Relaxed surfaces of Rb2HfSI4 (P4/mmm)

Miller indices refer to the conventional cell with roughly a = 8.1 Å, c = 4.9 Å. A slab's termination, or an adsorbate's site, needn't be the most stable one. Unless it was free, the lattice is the bulk crystal's, which may come from another functional.

A (100) slab (4 Hf, 16 I, 8 Rb and 4 S atoms), relaxed in r2SCAN+rVV10:
32
Lattice="8.1859 0 0 0 9.7053 0 0 0 32.2718" pbc="T T F"
Rb 0 7.279 8.6
I 2.04 0.175 9.991
I 6.146 0.175 9.991
I 2.04 4.677 9.991
I 6.146 4.677 9.991
S 0 7.279 11.895
Rb 4.093 7.279 11.894
Hf 0 0.013 12.048
Hf 0 4.84 12.048
Rb 4.093 2.426 12.22
S 0 2.426 12.304
I 2.051 5.006 14.092
I 6.135 5.006 14.092
I 2.051 9.552 14.092
I 6.135 9.552 14.092
Rb 0 2.426 15.929
Rb 0 7.279 16.343
I 2.051 0.153 18.18
I 6.135 0.153 18.18
I 2.051 4.699 18.18
I 6.135 4.699 18.18
S 0 7.279 19.968
Rb 4.093 7.279 20.052
Hf 0 4.865 20.223
Hf 0 9.693 20.223
S 0 2.426 20.377
Rb 4.093 2.426 20.378
I 2.04 5.028 22.28
I 6.146 5.028 22.28
I 2.04 9.53 22.28
I 6.146 9.53 22.28
Rb 0 2.426 23.672

A (110) slab (3 Hf, 12 I, 6 Rb and 3 S atoms), relaxed in r2SCAN+rVV10 with the first 8 atoms held:
24
Lattice="4.8526 0 0 0 11.5766 0 0 0 30.3781" pbc="T T F"
I 0 0 13.738
Rb 2.426 2.894 13.746
Rb 2.426 8.682 13.746
I 0 5.788 13.753
Hf 0 0 16.64
S 2.426 0 16.64
I 0 2.901 16.64
I 0 8.675 16.64
I 0 0 7.5
I 0 5.788 7.914
Rb 2.426 2.643 8.124
Rb 2.426 8.934 8.124
Hf 0 5.788 10.841
S 2.426 5.788 10.838
I 0 2.886 10.876
I 0 8.691 10.876
I 0 5.788 19.078
I 0 0 19.567
Rb 2.426 2.838 19.684
Rb 2.426 8.739 19.684
Hf 0 5.788 21.826
S 2.426 5.788 21.893
I 0 3.114 22.64
I 0 8.463 22.64

A (110) slab (3 Hf, 12 I, 6 Rb and 3 S atoms), relaxed in r2SCAN+rVV10:
24
Lattice="4.8526 0 0 0 11.5766 0 0 0 33.2796" pbc="T T F"
I 0 5.801 7.896
Rb 2.426 3.309 8.399
Hf 0 5.851 10.813
I 0 8.65 10.799
I 0 2.791 10.869
S 2.426 5.646 10.856
I 0 5.751 13.715
Rb 2.426 8.644 13.713
I 0 11.527 13.743
Rb 2.426 2.859 13.764
I 0 2.866 16.64
I 0 8.634 16.64
Hf 0 11.53 16.64
S 2.426 11.552 16.64
Rb 2.426 2.859 19.516
I 0 11.527 19.537
I 0 5.751 19.565
Rb 2.426 8.644 19.567
I 0 2.791 22.411
S 2.426 5.646 22.424
Hf 0 5.851 22.467
I 0 8.65 22.48
Rb 2.426 3.309 24.881
I 0 5.801 25.384

A (110) slab (4 Hf, 16 I, 8 Rb and 4 S atoms), relaxed in r2SCAN+rVV10 with the first 8 atoms held:
32
Lattice="4.8526 0 0 0 11.5766 0 0 0 36.1664" pbc="T T F"
Hf 0 0 16.64
S 2.426 0 16.64
I 0 2.901 16.64
I 0 8.675 16.64
I 0 0 19.541
Rb 2.426 2.894 19.534
I 0 5.788 19.527
Rb 2.426 8.682 19.534
I 0 0 7.484
I 0 5.788 7.868
Rb 2.426 2.645 8.103
Rb 2.426 8.932 8.103
Hf 0 5.788 10.792
S 2.426 5.788 10.778
I 0 2.885 10.857
I 0 8.691 10.857
I 0 0 13.742
I 0 5.788 13.701
Rb 2.426 2.896 13.75
Rb 2.426 8.681 13.75
I 0 2.914 22.398
Hf 0 5.788 22.429
I 0 8.662 22.398
S 2.426 5.788 22.463
I 0 0 24.807
Rb 2.426 2.961 25.441
I 0 5.788 25.362
Rb 2.426 8.616 25.441
Hf 0 0 27.557
S 2.426 0 27.601
I 0 2.661 28.402
I 0 8.916 28.402

A (110) slab (4 Hf, 16 I, 8 Rb and 4 S atoms), relaxed in r2SCAN+rVV10 with the first 12 atoms held:
32
Lattice="4.8526 0 0 0 11.5766 0 0 0 39.0679" pbc="T T F"
Hf 0 0 16.64
S 2.426 0 16.64
I 0 2.901 16.64
I 0 8.675 16.64
I 0 0 19.541
Rb 2.426 2.894 19.534
I 0 5.788 19.527
Rb 2.426 8.682 19.534
I 0 2.887 22.428
Hf 0 5.788 22.428
S 2.426 5.788 22.428
I 0 8.69 22.428
I 0 5.856 7.891
Rb 2.426 3.368 8.378
S 2.426 5.69 10.848
Hf 0 5.894 10.808
I 0 8.693 10.8
I 0 2.836 10.857
I 0 5.789 13.71
Rb 2.426 8.684 13.712
I 0 11.573 13.742
Rb 2.426 2.898 13.757
I 0 5.785 25.326
Rb 2.426 8.686 25.311
I 0 0 25.358
Rb 2.426 2.896 25.356
I 0 8.624 28.211
S 2.426 11.478 28.22
Hf 0 0.106 28.26
I 0 2.905 28.268
Rb 2.426 9.156 30.69
I 0 0.067 31.177
